Relaxed structures: Fm-3m MgSe(100) on R3m BaTiO3(11-20)

3 cells of MgSe(100) on 2 of BaTiO3(11-20), with [011] along [1-10-1]; the film is strained by +3.8% and −2.0% in the plane and −0.4% along its normal. The learned potential PET-MAD placed the film on the substrate, for up to three pairs of terminations. DFT then relaxed up to 6 Å on each side of the interface, with the rest of the substrate held and the rest of the film rigid, and the same atoms of each slab alone.

The strained slab of Fm-3m MgSe(100) alone (21 Mg and 21 Se atoms), relaxed in r2SCAN+rVV10:
42
Lattice="4.0016 0 0 0.0307 11.3289 0 0 0 30.24" pbc="T T F"
Se 3.952 2.987 6.884
Se 3.962 6.763 6.884
Se 3.973 10.54 6.884
Mg 1.946 1.099 7.113
Mg 1.956 4.876 7.113
Mg 1.966 8.652 7.113
Mg 3.953 2.988 9.627
Mg 3.963 6.764 9.627
Mg 3.973 10.54 9.627
Se 1.947 1.099 9.719
Se 1.957 4.876 9.719
Se 1.967 8.652 9.719
Mg 1.948 1.101 12.405
Se 3.954 2.989 12.405
Mg 1.958 4.877 12.405
Se 3.964 6.766 12.405
Mg 1.969 8.654 12.405
Se 3.975 10.542 12.405
Se 1.948 1.101 15.12
Mg 3.954 2.989 15.12
Se 1.958 4.877 15.12
Mg 3.964 6.766 15.12
Se 1.969 8.654 15.12
Mg 3.975 10.542 15.12
Mg 1.948 1.101 17.836
Se 3.954 2.989 17.836
Mg 1.958 4.877 17.836
Se 3.964 6.766 17.836
Mg 1.969 8.654 17.836
Se 3.975 10.542 17.836
Se 1.946 1.097 20.509
Se 1.956 4.874 20.509
Se 1.967 8.65 20.509
Mg 3.956 2.99 20.612
Mg 3.966 6.766 20.612
Mg 3.977 10.543 20.612
Mg 1.956 1.098 23.128
Mg 1.966 4.875 23.128
Mg 1.976 8.651 23.128
Se 3.962 2.983 23.335
Se 3.972 6.759 23.335
Se 3.982 10.535 23.335
